Relaxed point defects in CdZnSi2As4 (I-4)

Each is one defect in a periodic cell, named by the atoms that it adds and removes. Nearby atoms may have rearranged, and its site needn't be the most stable one. Unless it was free, the lattice is the bulk crystal's, which may come from another functional.

One interstitial Cd atom (As24Cd7Si12Zn6, charge +2), relaxed in r2SCAN:
49
Lattice="2.8762 -8.6287 -5.4847 2.8762 8.6287 -5.4847 8.6287 -2.8762 5.4847" pbc="T T T"
Zn 5.928 -2.697 -8.104
As 4.531 1.153 -7.063
As 4.312 -4.487 -6.832
As 7.258 -1.235 -6.81
Cd 3.074 2.641 -5.712
Si 5.775 -5.767 -5.477
Si 5.786 -0.019 -5.453
Si 11.472 0 -5.459
Cd 8.661 -2.915 -5.393
As 4.474 -7.12 -4.06
As 12.748 -4.357 -4.127
As 4.468 -1.363 -4.051
As 7.053 1.389 -4.056
As 4.494 4.375 -4.103
As 7.024 -4.38 -4.038
As 10.211 -1.364 -4.014
Si 5.786 -8.595 -2.753
Zn 2.919 -5.692 -2.793
Si 5.728 2.846 -2.762
Zn 8.607 -5.727 -2.715
Si 5.739 -2.877 -2.746
Si 11.471 -2.898 -2.75
Zn 2.889 0.011 -2.746
Zn 8.575 -0.039 -2.732
As 1.502 -1.581 -1.454
As 9.966 1.603 -1.455
As 7.179 4.209 -1.499
As 9.911 -9.99 -1.364
As 7.27 -7.331 -1.414
As 4.253 -4.157 -1.427
As 9.988 -4.151 -1.42
As 7.223 -1.595 -1.42
As 4.24 1.593 -1.435
Si 8.511 2.931 -0.092
Cd 5.757 -5.743 -0.007
Cd 11.461 -5.692 0.049
Si 8.603 -2.869 -0.02
Si 2.884 -2.847 -0.048
Cd 0.05 0.002 -0.002
Cd 5.727 -0.011 -0.009
As 9.903 -7.255 1.431
As 7.341 -4.245 1.421
As 4.143 -1.497 1.421
Cd 10.318 1.411 1.372
As 7.283 1.51 1.432
As 9.879 -1.497 1.454
Si 8.637 -5.736 2.72
Zn 5.73 -2.882 2.684
Si 8.501 -0.074 2.837

One interstitial Zn atom (As24Cd6Si12Zn7, charge +2), relaxed in r2SCAN:
49
Lattice="2.8762 -8.6287 -5.4847 2.8762 8.6287 -5.4847 8.6287 -2.8762 5.4847" pbc="T T T"
Zn 5.763 -2.895 -8.266
Zn 5.727 2.845 -8.258
Si 8.517 -0.036 -8.231
As 4.446 -4.449 -6.881
As 7.081 -1.327 -6.904
As 4.378 1.271 -6.927
Si 5.794 -5.77 -5.488
Cd 2.914 -2.892 -5.459
Cd 8.621 -2.882 -5.486
Si 5.739 -0.009 -5.503
Cd 2.892 2.878 -5.508
Si 11.503 -0.026 -5.401
Cd 8.589 2.961 -5.437
Cd 2.938 8.479 -5.421
As 4.447 -7.125 -4.096
As 7.062 -4.398 -4.056
As 12.755 -4.417 -4.052
As 4.488 -1.378 -4.058
As 7.058 1.352 -4.092
As 4.481 4.38 -4.094
As 10.204 -1.412 -4.041
Zn 8.645 -8.671 -2.971
Si 5.773 -2.886 -2.774
Zn 2.904 -0.013 -2.769
Zn 8.628 -0.004 -2.767
Si 5.771 2.866 -2.804
Si 11.5 2.861 -2.758
Zn 8.619 5.67 -2.756
Zn 8.658 -5.667 -2.712
Si 11.501 -2.891 -2.737
As 4.262 -4.192 -1.504
As 1.523 -1.61 -1.482
As 7.291 -1.624 -1.454
As 4.258 1.603 -1.472
As 10.004 1.571 -1.457
As 10.064 -9.913 -1.377
As 7.219 -7.393 -1.402
As 10.043 -4.165 -1.376
As 7.224 4.149 -1.439
Cd 5.772 -0.005 -0.167
Si 2.868 -2.944 -0.106
Si 8.645 2.888 -0.082
Si 8.655 -2.866 0.002
As 9.919 -7.243 1.429
As 7.372 -4.243 1.415
As 4.08 -1.547 1.422
As 9.958 -1.504 1.423
As 7.424 1.533 1.469
Si 8.756 0.009 2.765

One interstitial Si atom (As24Cd6Si13Zn6, charge +4), relaxed in r2SCAN:
49
Lattice="2.8762 -8.6287 -5.4847 2.8762 8.6287 -5.4847 8.6287 -2.8762 5.4847" pbc="T T T"
Zn 5.746 -2.881 -8.288
Zn 5.703 2.833 -8.262
Si 8.407 -0.025 -8.24
As 7.026 -1.329 -6.898
As 4.366 1.299 -6.919
As 4.469 -4.397 -6.841
Si 5.794 -5.752 -5.472
Cd 8.596 -2.848 -5.495
Si 5.712 0.013 -5.499
Cd 2.917 2.932 -5.503
Cd 2.924 -2.869 -5.412
Cd 2.883 8.401 -5.413
Si 11.467 -0.016 -5.345
As 4.385 -7.121 -4.152
As 7.044 -4.363 -4.052
As 7.073 1.355 -4.117
As 4.525 4.436 -4.08
As 12.676 -4.446 -4.027
As 10.159 -1.405 -4.021
As 4.481 -1.335 -4.025
Si 8.632 -8.663 -3.014
Si 5.764 -2.851 -2.769
Zn 8.599 0.013 -2.754
Si 5.781 2.864 -2.819
Zn 8.647 -5.49 -2.656
Si 11.482 -2.854 -2.717
Zn 2.894 0.014 -2.748
Si 11.497 2.849 -2.732
Zn 8.637 5.525 -2.729
As 7.251 -7.452 -1.509
As 4.268 -4.198 -1.545
As 1.523 -1.597 -1.484
As 4.249 1.632 -1.464
As 9.994 -9.835 -1.444
As 7.299 -1.622 -1.429
As 9.983 1.564 -1.447
As 7.173 4.137 -1.407
As 10.074 -4.109 -1.309
Si 2.888 -2.949 -0.151
Cd 5.753 -0.002 -0.235
Si 8.606 2.874 -0.098
Si 8.674 -2.818 0.044
Cd 5.696 -5.609 0.064
As 9.913 -7.232 1.434
As 7.41 -4.251 1.408
As 9.985 -1.452 1.44
As 4.07 -1.576 1.547
As 7.411 1.578 1.62
Si 8.828 0.039 2.81

One interstitial Si atom (As24Cd6Si13Zn6, charge +3, atomic moments summing to 0.5 μB), relaxed in r2SCAN:
49
Lattice="2.8762 -8.6287 -5.4847 2.8762 8.6287 -5.4847 8.6287 -2.8762 5.4847" pbc="T T T"
Zn 5.752 -2.884 -8.268
Si 8.46 -0.004 -8.25
Zn 5.714 2.855 -8.234
As 4.441 -4.423 -6.874
As 7.06 -1.314 -6.911
As 4.37 1.286 -6.921
Si 5.774 -5.751 -5.482
Cd 8.605 -2.855 -5.496
Si 5.723 0.003 -5.502
Cd 2.909 2.912 -5.513
Cd 2.905 -2.883 -5.447
Cd 8.557 2.997 -5.396
Cd 2.902 8.454 -5.403
Si 11.479 -0.008 -5.346
As 4.397 -7.103 -4.113
As 7.041 -4.368 -4.063
As 4.477 -1.363 -4.052
As 7.047 1.353 -4.085
As 4.492 4.409 -4.08
As 12.71 -4.427 -4.033
As 10.166 -1.401 -4.018
Si 8.626 -8.633 -2.934
Si 5.762 -2.864 -2.771
Zn 2.901 -0.008 -2.768
Si 5.76 2.87 -2.802
Zn 8.618 -5.574 -2.679
Si 11.486 -2.868 -2.726
Zn 8.605 0.013 -2.75
Si 11.5 2.863 -2.736
Zn 8.654 5.603 -2.723
As 4.262 -4.177 -1.501
As 1.52 -1.589 -1.469
As 4.234 1.627 -1.469
As 10.037 -9.87 -1.395
As 7.205 -7.385 -1.416
As 10.047 -4.141 -1.355
As 7.293 -1.621 -1.443
As 9.99 1.574 -1.447
As 7.195 4.154 -1.426
Cd 5.756 0.005 -0.222
Si 2.865 -2.937 -0.111
Si 8.626 2.899 -0.09
Si 8.664 -2.846 0.018
As 7.395 -4.244 1.418
As 9.986 -1.486 1.416
As 9.925 -7.231 1.452
As 4.114 -1.523 1.478
As 7.403 1.54 1.541
Si 8.799 0.006 2.762

One interstitial Si atom (As24Cd6Si13Zn6, charge +1, atomic moments summing to 0.5 μB), loosely relaxed in r2SCAN:
49
Lattice="2.8762 -8.6287 -5.4847 2.8762 8.6287 -5.4847 8.6287 -2.8762 5.4847" pbc="T T T"
Zn 5.752 -2.845 -8.211
Zn 5.756 2.867 -8.207
As 4.328 -4.425 -6.951
As 7.119 -1.235 -6.923
As 4.376 1.298 -6.893
Si 5.68 -5.675 -5.504
Si 5.752 0.023 -5.478
Cd 2.93 2.925 -5.464
Cd 2.903 8.577 -5.454
Cd 8.575 -2.793 -5.443
Si 11.46 0.027 -5.446
As 4.429 -7.08 -4.073
As 7.022 -4.358 -4.066
As 4.472 -1.37 -4.068
As 12.78 -4.361 -4.032
As 10.2 -1.355 -4.022
As 7.03 1.401 -4.038
As 4.499 4.456 -4.047
Si 5.74 -2.873 -2.759
Zn 2.867 -0.06 -2.782
Si 5.714 2.888 -2.773
Si 5.717 -8.519 -2.722
Zn 8.603 -5.712 -2.746
Si 11.497 -2.858 -2.724
Zn 8.633 0.048 -2.733
Si 11.575 2.799 -2.707
Zn 8.485 5.52 -2.597
As 4.103 1.687 -1.53
As 9.986 -9.92 -1.356
As 7.25 -7.284 -1.394
As 4.265 -4.155 -1.421
As 9.987 -4.151 -1.429
As 1.53 -1.599 -1.418
As 7.248 -1.571 -1.442
As 10.007 1.596 -1.397
As 7.126 4.092 -1.302
Cd 5.642 0.223 -0.175
Cd 11.488 -5.734 -0.001
Si 2.925 -2.85 -0.008
Si 8.634 -2.86 0.016
Si 8.646 2.883 0.023
Cd 5.757 -5.697 0.057
As 9.959 -7.288 1.438
As 9.986 -1.503 1.414
As 7.32 1.534 1.426
As 7.407 -4.281 1.526
Si 6.817 -1.531 1.485
As 4.164 -1.434 1.491
Si 8.594 -0.053 2.694

As in place of one Cd atom (As25Cd5Si12Zn6, charge +3), relaxed in r2SCAN:
48
Lattice="2.8762 -8.6287 -5.4847 2.8762 8.6287 -5.4847 8.6287 -2.8762 5.4847" pbc="T T T"
As 5.759 -0.003 -10.949
Zn 5.837 -2.882 -8.226
Si 8.627 -0.082 -8.2
Zn 5.67 2.897 -8.203
As 4.382 -4.438 -6.939
As 7.116 -1.316 -6.861
As 4.382 1.284 -6.904
Si 5.752 -5.754 -5.584
Si 5.727 -0.006 -5.476
Cd 2.891 2.896 -5.504
Cd 8.576 -2.966 -5.438
Si 11.472 -0.017 -5.406
Si 5.765 5.764 -5.408
As 4.412 -7.138 -4.088
As 12.843 -4.371 -4.09
As 4.43 -1.382 -4.057
As 10.165 -1.403 -4.052
As 7.043 1.37 -4.088
As 4.47 4.365 -4.057
As 6.936 -4.469 -3.993
Zn 8.582 -0.008 -2.76
Zn 2.905 0.07 -2.769
Si 5.768 2.861 -2.773
Si 11.433 2.891 -2.773
Zn 8.643 -5.734 -2.74
Si 5.714 -2.858 -2.739
Si 11.508 -2.82 -2.748
Zn 8.635 5.67 -2.747
As 7.3 -7.384 -1.461
As 10.033 -4.17 -1.459
As 10.005 1.558 -1.47
As 10.046 -9.969 -1.381
As 4.185 -4.117 -1.443
As 7.243 -1.594 -1.435
As 1.481 -1.516 -1.393
As 4.287 1.58 -1.434
As 7.229 4.152 -1.422
Si 8.652 2.857 -0.093
Cd 5.739 -5.76 -0.029
Cd 11.5 -5.754 -0.009
Si 8.653 -2.861 -0.049
Cd 5.814 0.038 0.015
As 9.909 -7.221 1.436
As 7.343 -4.236 1.364
As 9.945 -1.503 1.39
As 4.222 -1.484 1.455
As 7.403 1.556 1.467
Si 8.713 -0.005 2.704

As in place of one Zn atom (As25Cd6Si12Zn5, charge +3), relaxed in r2SCAN:
48
Lattice="2.8762 -8.6287 -5.4847 2.8762 8.6287 -5.4847 8.6287 -2.8762 5.4847" pbc="T T T"
Zn 5.758 -2.857 -8.225
Si 8.662 -0.028 -8.151
As 5.752 2.867 -8.218
As 4.384 -4.465 -6.95
As 7.122 -1.285 -6.898
As 4.301 1.293 -6.831
Si 5.758 -5.7 -5.522
Cd 8.625 -2.892 -5.486
Cd 2.956 -2.844 -5.545
Si 11.515 -0.092 -5.515
Si 5.81 0.008 -5.462
Cd 8.672 2.798 -5.418
Si 5.691 5.758 -5.448
As 4.476 -7.193 -4.122
As 7.047 -4.399 -4.054
As 12.795 -4.403 -4.06
As 10.195 -1.372 -4.057
As 4.452 -1.34 -4.074
As 7.024 1.394 -4.013
As 4.451 4.383 -4.023
Zn 8.67 -5.765 -2.768
Si 5.775 -2.857 -2.836
Si 11.485 -2.901 -2.82
Zn 2.884 0.025 -2.745
Zn 8.6 -0.007 -2.739
Si 5.73 2.888 -2.713
Si 11.478 2.894 -2.688
Zn 8.609 5.741 -2.744
As 10.026 -9.936 -1.475
As 7.307 -7.336 -1.411
As 4.308 -4.158 -1.368
As 10.02 -4.156 -1.434
As 1.527 -1.584 -1.439
As 7.212 -1.624 -1.423
As 4.236 1.574 -1.409
As 9.972 1.587 -1.436
As 7.247 4.17 -1.431
Si 8.632 -2.884 -0.031
Cd 5.766 0.011 0.003
Si 8.612 2.88 -0.014
Cd 11.437 5.696 -0.046
Cd 11.444 0.087 0.065
As 9.932 -7.215 1.366
As 7.36 -4.256 1.42
As 4.155 -1.475 1.416
As 9.913 -1.532 1.417
As 7.35 1.497 1.409
Si 8.643 0.001 2.7

Cd in place of one As atom (As23Cd7Si12Zn6, charge +1), relaxed in r2SCAN:
48
Lattice="2.8762 -8.6287 -5.4847 2.8762 8.6287 -5.4847 8.6287 -2.8762 5.4847" pbc="T T T"
Zn 5.676 -3.026 -8.325
Si 8.592 -0.088 -8.263
Zn 5.685 2.815 -8.201
As 7.101 -1.481 -7.09
As 4.325 -4.466 -6.865
As 4.328 1.202 -6.914
Si 5.821 -0.162 -5.688
Si 11.508 -0.033 -5.454
Si 5.732 5.731 -5.469
Cd 2.875 8.589 -5.47
Si 5.684 -5.764 -5.443
Cd 8.49 -2.822 -5.378
As 4.489 -1.351 -4.086
As 10.233 -1.43 -4.054
As 4.481 4.308 -4.083
As 4.427 -7.163 -4.02
As 6.989 -4.415 -4.008
As 12.783 -4.41 -4.039
Cd 6.875 1.321 -3.997
Si 5.713 -2.885 -2.758
Zn 8.566 -5.793 -2.702
Si 11.473 -2.951 -2.725
Zn 2.921 0.04 -2.745
Zn 8.597 5.784 -2.682
Zn 8.924 -0.169 -2.494
Si 5.795 3.044 -2.541
As 10.003 -9.928 -1.389
As 7.212 -7.463 -1.407
As 4.201 -4.19 -1.419
As 9.934 -4.187 -1.396
As 1.536 -1.582 -1.433
As 7.202 -1.564 -1.423
As 4.232 1.673 -1.393
As 10.002 1.652 -1.37
As 7.249 4.323 -1.245
Cd 5.929 -5.646 -0.144
Cd 11.459 -5.74 0.047
Si 8.601 -2.851 0.021
Cd 11.492 -0.073 0.02
Cd 5.703 0.045 0.002
Si 8.573 2.903 0.053
As 4.178 -1.526 1.407
As 9.885 -7.264 1.462
As 7.314 -4.215 1.491
As 9.879 -1.494 1.475
As 7.301 1.498 1.459
Si 8.64 -5.736 2.758
Si 8.592 0.007 2.781

Cd in place of one As atom (As23Cd7Si12Zn6, charge +3), relaxed in r2SCAN:
48
Lattice="2.8762 -8.6287 -5.4847 2.8762 8.6287 -5.4847 8.6287 -2.8762 5.4847" pbc="T T T"
Zn 5.655 -2.946 -8.271
As 7.182 -1.414 -7.044
As 4.367 -4.479 -6.889
As 4.407 1.266 -6.949
Si 5.768 -0.173 -5.665
Si 5.715 -5.752 -5.446
Cd 8.555 -2.843 -5.384
As 4.448 -7.15 -4.056
As 12.808 -4.386 -4.082
As 4.512 -1.354 -4.092
As 10.295 -1.448 -4.097
As 4.451 4.377 -4.142
As 7.036 -4.417 -4.028
Cd 7.01 1.331 -3.883
Si 5.757 -8.656 -2.794
Zn 2.875 -5.756 -2.77
Si 5.758 -2.892 -2.763
Zn 2.877 0.027 -2.814
Zn 8.62 -5.778 -2.707
Si 11.52 -2.945 -2.716
Zn 8.975 -0.233 -2.522
Si 5.619 3.168 -2.533
As 1.532 -1.561 -1.472
As 4.218 1.643 -1.464
As 10.018 -9.921 -1.423
As 7.253 -7.427 -1.423
As 4.222 -4.173 -1.435
As 9.967 -4.157 -1.409
As 7.22 -1.546 -1.447
As 9.995 1.651 -1.441
As 7.285 4.26 -1.355
Cd 5.933 -5.642 -0.17
Si 8.669 -8.641 0.003
Cd 11.467 -5.747 -0.005
Si 2.88 -2.835 -0.026
Si 8.61 -2.841 -0.006
Cd 11.481 -0.062 -0.036
Cd 0.019 -0.015 -0.023
Cd 5.723 0.061 -0.027
Si 8.596 2.873 0.049
As 9.912 -7.254 1.438
As 4.19 -1.487 1.386
As 9.89 -1.483 1.423
As 7.31 1.498 1.444
As 7.319 -4.209 1.459
Si 8.651 -5.726 2.718
Zn 5.739 -2.81 2.749
Si 8.61 0.005 2.748

Cd in place of one As atom (As23Cd7Si12Zn6, charge -1), relaxed in r2SCAN:
48
Lattice="2.8762 -8.6287 -5.4847 2.8762 8.6287 -5.4847 8.6287 -2.8762 5.4847" pbc="T T T"
Zn 5.659 -2.916 -8.286
Si 8.604 -0.061 -8.218
Zn 5.707 2.858 -8.073
As 7.073 -1.409 -7.008
As 4.313 -4.47 -6.886
As 4.283 1.17 -6.915
Si 5.679 -0.166 -5.598
Si 11.548 -0.063 -5.498
Cd 2.927 2.836 -5.451
Cd 2.93 8.561 -5.46
Si 5.624 -5.773 -5.4
Cd 8.51 -2.834 -5.394
Si 5.777 5.685 -5.43
Cd 8.842 2.527 -5.153
As 12.744 -4.375 -4.059
As 10.204 -1.376 -4.082
As 6.961 -4.41 -4.016
As 4.395 -1.491 -4.049
Cd 6.728 1.308 -3.971
As 4.418 4.4 -4.023
As 4.384 -7.15 -3.948
Zn 8.956 0.416 -3.04
Zn 8.598 -5.784 -2.78
Si 11.43 -2.9 -2.778
Zn 2.936 0.027 -2.755
Si 5.697 -2.942 -2.662
Zn 8.596 5.739 -2.702
Si 5.65 2.987 -2.561
As 7.284 -1.493 -1.597
As 7.302 -7.425 -1.462
As 10.056 -9.971 -1.418
As 9.931 -4.173 -1.444
As 1.617 -1.596 -1.411
As 4.152 1.654 -1.325
As 10.106 1.686 -1.326
As 7.203 4.258 -1.298
As 4.334 -4.336 -1.198
Si 8.591 -2.801 -0.068
Cd 5.746 -0.016 -0.069
Cd 11.388 -5.794 0.011
Si 8.599 2.903 0.009
As 7.358 -4.196 1.435
As 4.179 -1.51 1.425
As 9.913 -1.504 1.419
As 7.329 1.48 1.403
As 9.885 -7.291 1.498
Si 8.621 -0.016 2.73
Si 8.681 -5.677 2.773

Cd in place of one As atom (As23Cd7Si12Zn6, charge -3), relaxed in r2SCAN:
48
Lattice="2.8762 -8.6287 -5.4847 2.8762 8.6287 -5.4847 8.6287 -2.8762 5.4847" pbc="T T T"
Zn 5.69 -2.925 -8.265
Si 8.648 -0.056 -8.213
Zn 5.761 2.879 -8.054
As 7.072 -1.366 -7.008
As 4.258 -4.439 -6.89
As 4.308 1.201 -6.94
Si 5.7 -0.084 -5.586
Cd 2.932 8.558 -5.465
Si 5.599 -5.741 -5.428
Cd 8.516 -2.85 -5.438
Si 5.825 5.677 -5.418
Cd 2.979 2.777 -5.348
Cd 8.708 2.624 -5.096
As 4.332 -1.419 -4.162
As 12.761 -4.408 -4.063
As 10.233 -1.414 -4.114
As 4.409 -7.156 -3.958
As 6.918 -4.353 -4.035
As 4.468 4.413 -3.989
Cd 6.841 1.167 -3.869
Zn 8.927 0.234 -2.926
Zn 8.546 -5.742 -2.777
Si 11.449 -2.907 -2.792
Zn 2.882 0.015 -2.76
Si 5.661 -2.797 -2.739
Zn 8.668 5.679 -2.73
Si 11.547 2.832 -2.621
Si 5.729 2.936 -2.635
As 7.281 -1.359 -1.678
As 9.875 -4.111 -1.481
As 10.058 -9.956 -1.424
As 7.27 -7.37 -1.412
As 1.622 -1.646 -1.378
As 4.12 1.704 -1.374
As 7.234 4.223 -1.318
As 4.402 -4.275 -1.239
As 10.103 1.552 -1.247
Si 8.435 -2.819 -0.067
Cd 5.713 0.042 -0.126
Si 8.673 -8.671 -0.011
Cd 11.293 -5.74 -0.02
Si 8.612 2.855 0.011
As 4.244 -1.51 1.434
As 9.857 -1.548 1.403
As 7.291 1.495 1.417
As 9.918 -7.322 1.511
As 7.464 -4.288 1.507
Si 8.615 -0.014 2.698

Cd in place of one As atom (As23Cd7Si12Zn6, charge +2, atomic moments summing to 0.5 μB), relaxed in r2SCAN:
48
Lattice="2.8762 -8.6287 -5.4847 2.8762 8.6287 -5.4847 8.6287 -2.8762 5.4847" pbc="T T T"
Zn 5.677 -2.979 -8.315
Zn 5.727 2.858 -8.24
As 7.152 -1.442 -7.082
As 4.358 -4.463 -6.891
As 4.378 1.244 -6.943
Si 5.796 -0.169 -5.688
Si 5.71 -5.752 -5.46
Cd 8.533 -2.827 -5.394
As 12.807 -4.39 -4.075
As 4.508 -1.351 -4.098
As 10.272 -1.433 -4.087
As 4.479 4.353 -4.126
As 4.444 -7.144 -4.05
As 7.023 -4.412 -4.031
Cd 6.955 1.32 -3.953
Si 5.745 -8.678 -2.803
Si 5.749 -2.884 -2.771
Zn 2.911 0.041 -2.791
Zn 8.605 -5.776 -2.712
Si 11.509 -2.942 -2.732
Si 5.72 3.106 -2.559
Zn 8.961 -0.194 -2.519
As 1.543 -1.564 -1.466
As 10.021 -9.912 -1.418
As 7.239 -7.437 -1.427
As 4.223 -4.173 -1.437
As 9.965 -4.163 -1.412
As 7.222 -1.549 -1.446
As 4.235 1.664 -1.439
As 10.006 1.66 -1.416
As 7.279 4.299 -1.312
Cd 5.942 -5.635 -0.167
Si 8.658 -8.644 0.006
Cd 11.473 -5.74 0.009
Si 2.879 -2.854 -0.018
Si 8.617 -2.839 -0.002
Cd 11.497 -0.056 -0.017
Cd 0.018 -0.017 -0.018
Cd 5.726 0.06 -0.027
Si 8.592 2.895 0.042
As 9.906 -7.25 1.437
As 4.197 -1.497 1.384
As 9.897 -1.481 1.437
As 7.313 1.504 1.442
As 7.326 -4.203 1.464
Si 8.652 -5.724 2.726
Zn 5.741 -2.816 2.764
Si 8.613 0.014 2.752

Cd in place of one As atom (As23Cd7Si12Zn6, charge -2, atomic moments summing to 0.4 μB), loosely relaxed in r2SCAN:
48
Lattice="2.8762 -8.6287 -5.4847 2.8762 8.6287 -5.4847 8.6287 -2.8762 5.4847" pbc="T T T"
Zn 5.649 -2.897 -8.279
Si 8.621 -0.065 -8.22
Zn 5.723 2.862 -8.063
As 7.066 -1.387 -7.006
As 4.299 -4.463 -6.885
As 4.291 1.176 -6.93
Si 5.693 -0.121 -5.592
Si 11.543 -0.06 -5.495
Cd 2.936 8.552 -5.463
Si 5.624 -5.766 -5.409
Cd 8.506 -2.837 -5.406
Cd 2.948 2.817 -5.423
Si 5.793 5.675 -5.421
Cd 8.788 2.556 -5.143
As 12.732 -4.377 -4.069
As 4.384 -1.456 -4.089
As 10.198 -1.377 -4.088
As 4.394 -7.155 -3.953
As 6.946 -4.392 -4.015
As 4.407 4.426 -4.007
Cd 6.765 1.281 -3.943
Zn 8.899 0.366 -3.004
Zn 8.585 -5.77 -2.779
Si 11.424 -2.894 -2.787
Zn 2.927 0.03 -2.755
Si 5.681 -2.892 -2.679
Zn 8.624 5.72 -2.705
Si 5.673 2.985 -2.61
As 7.303 -1.482 -1.602
As 7.293 -7.409 -1.451
As 9.924 -4.167 -1.452
As 10.062 -9.966 -1.415
As 1.629 -1.617 -1.402
As 10.101 1.634 -1.309
As 4.157 1.678 -1.344
As 7.206 4.249 -1.308
As 4.357 -4.324 -1.209
Si 8.55 -2.833 -0.053
Cd 5.753 -0.002 -0.1
Cd 11.372 -5.779 0.016
Si 8.601 2.884 -0.001
As 4.209 -1.511 1.424
As 9.898 -1.52 1.415
As 7.323 1.483 1.408
As 9.895 -7.306 1.502
As 7.393 -4.236 1.463
Si 8.623 -0.017 2.72
Si 8.679 -5.721 2.807

Cd in place of one Si atom (As24Cd7Si11Zn6, charge -2), relaxed in r2SCAN:
48
Lattice="2.8762 -8.6287 -5.4847 2.8762 8.6287 -5.4847 8.6287 -2.8762 5.4847" pbc="T T T"
Cd 5.762 -0.011 -10.946
Zn 5.806 -2.899 -8.266
Si 8.633 -0.04 -8.22
Zn 5.702 2.879 -8.155
As 4.411 -4.474 -6.9
As 7.168 -1.37 -6.923
As 4.39 1.236 -6.854
Cd 2.895 -2.869 -5.493
Si 5.84 -0.065 -5.507
Si 5.689 -5.846 -5.447
Cd 8.678 -2.878 -5.4
As 7.143 1.245 -4.166
As 4.37 4.462 -4.206
As 6.997 -4.404 -4.062
As 4.475 -1.36 -4.063
As 4.403 -7.136 -3.955
As 12.844 -4.388 -3.983
As 10.283 -1.357 -4.005
Zn 8.646 -5.759 -2.794
Si 5.723 -2.891 -2.751
Zn 2.833 0.025 -2.767
Zn 8.609 -0.044 -2.793
Si 11.461 2.875 -2.766
Si 11.546 -2.884 -2.73
Cd 5.763 2.878 -2.709
As 7.294 -7.364 -1.463
As 1.459 -1.552 -1.51
As 9.935 1.608 -1.485
As 10.058 -9.882 -1.429
As 9.998 -4.158 -1.443
As 4.216 -4.134 -1.406
As 7.229 -1.594 -1.431
As 4.1 1.472 -1.318
As 7.398 4.29 -1.301
Cd 11.477 0.049 -0.081
Si 8.653 -8.629 -0.005
Cd 5.747 -5.788 -0.044
Si 8.616 -2.867 -0.021
Si 2.788 -2.827 -0.039
Cd 5.709 -0.012 0.038
Si 8.688 2.949 0.014
As 9.92 -7.236 1.43
As 7.324 -4.248 1.387
As 4.142 -1.549 1.447
As 9.908 -1.463 1.38
As 7.377 1.517 1.384
Si 8.656 0.039 2.727
Zn 5.802 -2.859 2.791

Cd in place of one Si atom (As24Cd7Si11Zn6, charge -1, atomic moments summing to 0.6 μB), relaxed in r2SCAN:
48
Lattice="2.8762 -8.6287 -5.4847 2.8762 8.6287 -5.4847 8.6287 -2.8762 5.4847" pbc="T T T"
Cd 5.762 -0.005 -10.945
Zn 5.809 -2.912 -8.239
Si 8.625 -0.035 -8.216
Zn 5.698 2.886 -8.166
As 4.413 -4.475 -6.893
As 7.176 -1.373 -6.91
As 4.394 1.244 -6.865
Cd 2.894 -2.867 -5.487
Si 5.829 -0.064 -5.506
Si 5.682 -5.84 -5.425
Cd 8.677 -2.905 -5.415
As 7.15 1.274 -4.187
As 4.349 4.46 -4.248
As 7.008 -4.41 -4.059
As 4.474 -1.354 -4.061
As 4.396 -7.138 -3.951
As 12.861 -4.383 -3.97
As 10.279 -1.377 -4.026
Zn 8.644 -5.76 -2.78
Si 5.733 -2.883 -2.763
Zn 2.835 0.016 -2.761
Zn 8.609 -0.047 -2.786
Si 11.467 2.883 -2.768
Si 11.545 -2.888 -2.72
Cd 5.745 2.882 -2.685
As 7.293 -7.369 -1.464
As 1.453 -1.547 -1.503
As 9.923 1.624 -1.485
As 10.057 -9.885 -1.424
As 10.002 -4.162 -1.44
As 4.222 -4.13 -1.429
As 7.231 -1.589 -1.434
As 4.082 1.48 -1.317
As 7.431 4.274 -1.326
Cd 5.759 -5.767 -0.072
Si 2.812 -2.823 -0.051
Cd 11.447 0.006 -0.093
Si 8.651 -8.629 -0.007
Si 8.621 -2.871 -0.021
Cd 5.714 -0.013 0.029
Si 8.695 2.943 0.055
As 9.914 -7.237 1.429
As 7.319 -4.243 1.381
As 4.142 -1.543 1.45
As 9.9 -1.469 1.393
As 7.368 1.515 1.393
Si 8.652 0.04 2.74
Zn 5.82 -2.849 2.784

Zn in place of one As atom (As23Cd6Si12Zn7, charge +1), loosely relaxed in r2SCAN:
48
Lattice="2.8762 -8.6287 -5.4847 2.8762 8.6287 -5.4847 8.6287 -2.8762 5.4847" pbc="T T T"
Zn 5.692 -3.006 -8.297
Si 8.594 -0.079 -8.259
Zn 5.694 2.823 -8.205
As 7.105 -1.443 -7.046
As 4.331 -4.467 -6.865
As 4.339 1.223 -6.9
Si 5.838 -0.112 -5.629
Si 5.727 5.734 -5.468
Cd 2.872 8.597 -5.467
Si 5.701 -5.762 -5.45
Cd 8.525 -2.851 -5.405
Si 11.506 -0.03 -5.45
As 10.233 -1.432 -4.053
As 4.496 -1.344 -4.066
As 4.483 4.308 -4.076
As 4.436 -7.156 -4.028
As 6.998 -4.408 -4.012
As 12.787 -4.411 -4.041
Zn 6.731 1.322 -4.016
Zn 8.562 -5.784 -2.689
Si 5.718 -2.891 -2.745
Si 11.488 -2.945 -2.717
Zn 2.903 0.03 -2.736
Zn 8.601 5.781 -2.682
Zn 8.852 -0.13 -2.567
Si 5.815 2.971 -2.601
As 10 -9.921 -1.388
As 7.203 -7.452 -1.393
As 4.201 -4.195 -1.406
As 9.944 -4.178 -1.396
As 1.518 -1.591 -1.433
As 7.199 -1.556 -1.431
As 9.981 1.644 -1.395
As 4.233 1.652 -1.405
As 7.251 4.272 -1.291
Cd 5.863 -5.7 -0.081
Cd 11.471 -5.731 0.045
Si 8.599 -2.849 0.013
Cd 11.478 -0.055 0.015
Cd 5.7 0.036 0.009
Si 8.573 2.892 0.054
As 4.173 -1.529 1.416
As 9.895 -7.259 1.456
As 7.304 -4.218 1.478
As 9.877 -1.496 1.471
As 7.291 1.498 1.466
Si 8.63 -5.74 2.746
Si 8.592 0.008 2.778
